Relaxed structures: R-3m NaHF2(01-12) on Pnna GeAsSe(001)

3 cells of NaHF2(01-12) on 1 of GeAsSe(001), with [01-1-1] along [100]; the film is strained by +2.5% and +1.1% in the plane and −1.3% along its normal. The learned potential PET-MAD placed the film on the substrate, for up to three pairs of terminations. DFT then relaxed up to 6 Å on each side of the interface, with the rest of the substrate held and the rest of the film rigid, and the same atoms of each slab alone.

The interface (16 As, 42 F, 16 Ge, 21 H, 21 Na and 16 Se atoms), relaxed in r2SCAN+rVV10:
132
Lattice="5.0911 0 0 0 10.1889 0 0 0 53.76" pbc="T T F"
Se 4.739 1.583 6.681
Se 2.9 8.609 6.679
As 2.148 4.232 6.957
As 0.402 5.965 6.955
Ge 3.823 0 8.163
Ge 1.03 2.556 8.355
Ge 1.521 7.64 8.357
Ge 3.821 5.096 8.559
As 2.145 0.879 9.755
As 0.406 9.315 9.761
Se 4.718 3.491 10.035
Se 2.925 6.698 10.035
Se 2.181 3.502 12.658
Se 0.365 6.687 12.658
As 4.691 0.873 12.893
As 2.945 9.316 12.893
Ge 1.273 5.094 14.144
Ge 3.595 2.547 14.319
Ge 4.041 7.642 14.319
Ge 1.273 0 14.495
As 4.691 4.222 15.746
As 2.945 5.967 15.746
Se 2.181 1.592 15.981
Se 0.365 8.597 15.981
Se 4.726 1.592 18.58
Se 2.91 8.597 18.58
As 2.146 4.222 18.815
As 0.4 5.967 18.815
Ge 3.818 0 20.065
Ge 1.05 2.547 20.241
Ge 1.496 7.642 20.241
Ge 3.818 5.094 20.416
As 2.146 0.873 21.667
As 0.4 9.316 21.667
Se 4.726 3.502 21.902
Se 2.91 6.687 21.902
Se 2.188 3.502 24.495
Se 0.357 6.743 24.568
As 4.66 0.845 24.803
As 2.908 9.303 24.843
Ge 1.267 5.088 25.979
Ge 3.582 2.562 26.18
Ge 4.035 7.643 26.262
Ge 1.228 0 26.431
As 4.706 4.218 27.598
As 2.932 5.921 27.605
Se 2.135 1.656 27.844
Se 0.303 8.637 27.949
F 3.832 3.674 30.64
F 3.879 7.054 30.594
F 3.875 0.279 30.749
H 4.933 0.28 30.936
H 4.901 3.674 30.885
H 4.935 7.069 30.876
Na 2.445 1.968 31.002
Na 2.43 5.376 30.967
Na 2.472 8.759 30.958
F 1.015 0.257 31.196
F 0.949 3.674 31.188
F 0.983 7.075 31.204
F 2.498 1.984 33.238
F 2.5 5.367 33.207
F 2.513 8.749 33.212
Na 1.041 0.268 33.516
Na 1.022 3.674 33.52
Na 1.031 7.069 33.523
H 3.576 1.967 33.596
H 3.576 5.361 33.569
H 3.586 8.752 33.569
F 4.661 1.971 33.92
F 4.651 5.374 33.92
F 4.665 8.767 33.924
F 1.26 0.251 35.775
F 1.26 3.647 35.775
F 1.26 7.043 35.775
H 2.314 0.304 36.199
Na 4.86 2.003 36.197
H 2.314 3.7 36.199
Na 4.86 5.399 36.197
H 2.314 7.096 36.199
Na 4.86 8.796 36.197
F 3.369 0.362 36.621
F 3.369 3.758 36.621
F 3.369 7.154 36.621
F 0.097 1.949 38.419
F 0.097 5.345 38.419
F 0.097 8.742 38.419
Na 3.696 0.305 38.841
H 1.15 2.002 38.842
Na 3.696 3.701 38.841
H 1.15 5.398 38.842
Na 3.696 7.098 38.841
H 1.15 8.794 38.842
F 2.205 2.06 39.264
F 2.205 5.456 39.264
F 2.205 8.852 39.264
F 4.024 0.251 41.062
F 4.024 3.647 41.062
F 4.024 7.043 41.062
H 5.077 0.304 41.486
Na 2.532 2.003 41.484
H 5.077 3.7 41.486
Na 2.532 5.399 41.484
H 5.077 7.096 41.486
Na 2.532 8.796 41.484
F 1.041 0.362 41.908
F 1.041 3.758 41.908
F 1.041 7.154 41.908
F 2.725 2.032 43.757
F 2.725 5.428 43.757
F 2.725 8.824 43.757
H 3.804 2.034 44.111
H 3.804 5.43 44.111
H 3.804 8.826 44.111
Na 1.258 0.334 44.172
Na 1.258 3.73 44.172
Na 1.258 7.126 44.172
F 4.872 2.035 44.477
F 4.872 5.431 44.477
F 4.872 8.827 44.477
F 1.326 0.334 46.49
F 1.326 3.73 46.49
F 1.326 7.126 46.49
Na 4.935 2.032 46.729
Na 4.935 5.428 46.729
Na 4.935 8.824 46.729
H 2.469 0.334 46.812
H 2.469 3.73 46.812
H 2.469 7.126 46.812
F 3.526 0.334 47.068
F 3.526 3.73 47.068
F 3.526 7.127 47.068

The strained slab of R-3m NaHF2(01-12) alone (42 F, 21 H and 21 Na atoms), relaxed in r2SCAN+rVV10:
84
Lattice="5.0911 0 0 0 10.1889 0 0 0 30.24" pbc="T T F"
F 3.836 0.275 6.892
F 3.836 3.671 6.891
F 3.836 7.068 6.893
H 4.886 0.276 7.152
Na 2.421 1.973 7.241
H 4.885 3.672 7.151
Na 2.421 5.369 7.242
H 4.886 7.067 7.151
Na 2.421 8.766 7.242
F 0.95 0.275 7.475
F 0.95 3.671 7.475
F 0.95 7.068 7.476
F 2.488 1.972 9.486
F 2.488 5.367 9.486
F 2.487 8.764 9.486
Na 1.013 0.275 9.791
H 3.564 1.972 9.849
Na 1.013 3.671 9.791
H 3.564 5.368 9.85
Na 1.013 7.067 9.791
H 3.565 8.765 9.849
F 4.641 1.975 10.199
F 4.641 5.371 10.199
F 4.642 8.767 10.199
F 1.217 0.253 12.054
F 1.217 3.649 12.054
F 1.217 7.045 12.054
H 2.27 0.306 12.478
Na 4.816 2.005 12.477
H 2.27 3.702 12.478
Na 4.816 5.402 12.477
H 2.27 7.098 12.478
Na 4.816 8.798 12.477
F 3.325 0.364 12.9
F 3.325 3.76 12.9
F 3.325 7.156 12.9
F 0.053 1.951 14.698
F 0.053 5.347 14.698
F 0.053 8.744 14.698
Na 3.652 0.307 15.12
H 1.106 2.004 15.122
Na 3.652 3.703 15.12
H 1.106 5.4 15.122
Na 3.652 7.1 15.12
H 1.106 8.797 15.122
F 2.161 2.062 15.543
F 2.161 5.458 15.543
F 2.161 8.854 15.543
F 3.98 0.253 17.341
F 3.98 3.649 17.341
F 3.98 7.045 17.341
H 5.033 0.306 17.765
Na 2.488 2.005 17.764
H 5.033 3.702 17.765
Na 2.488 5.402 17.764
H 5.033 7.098 17.765
Na 2.488 8.798 17.764
F 0.997 0.364 18.187
F 0.997 3.76 18.187
F 0.997 7.156 18.187
F 2.681 2.034 20.036
F 2.681 5.43 20.036
F 2.681 8.826 20.036
H 3.76 2.036 20.39
H 3.76 5.432 20.39
H 3.76 8.828 20.39
Na 1.214 0.336 20.452
Na 1.214 3.732 20.452
Na 1.214 7.128 20.452
F 4.828 2.037 20.756
F 4.828 5.433 20.756
F 4.828 8.829 20.756
F 1.282 0.336 22.77
F 1.282 3.732 22.77
F 1.282 7.128 22.77
Na 4.891 2.034 23.008
Na 4.891 5.43 23.008
Na 4.891 8.826 23.008
H 2.425 0.336 23.091
H 2.425 3.732 23.091
H 2.425 7.128 23.091
F 3.482 0.336 23.347
F 3.482 3.732 23.347
F 3.482 7.129 23.347
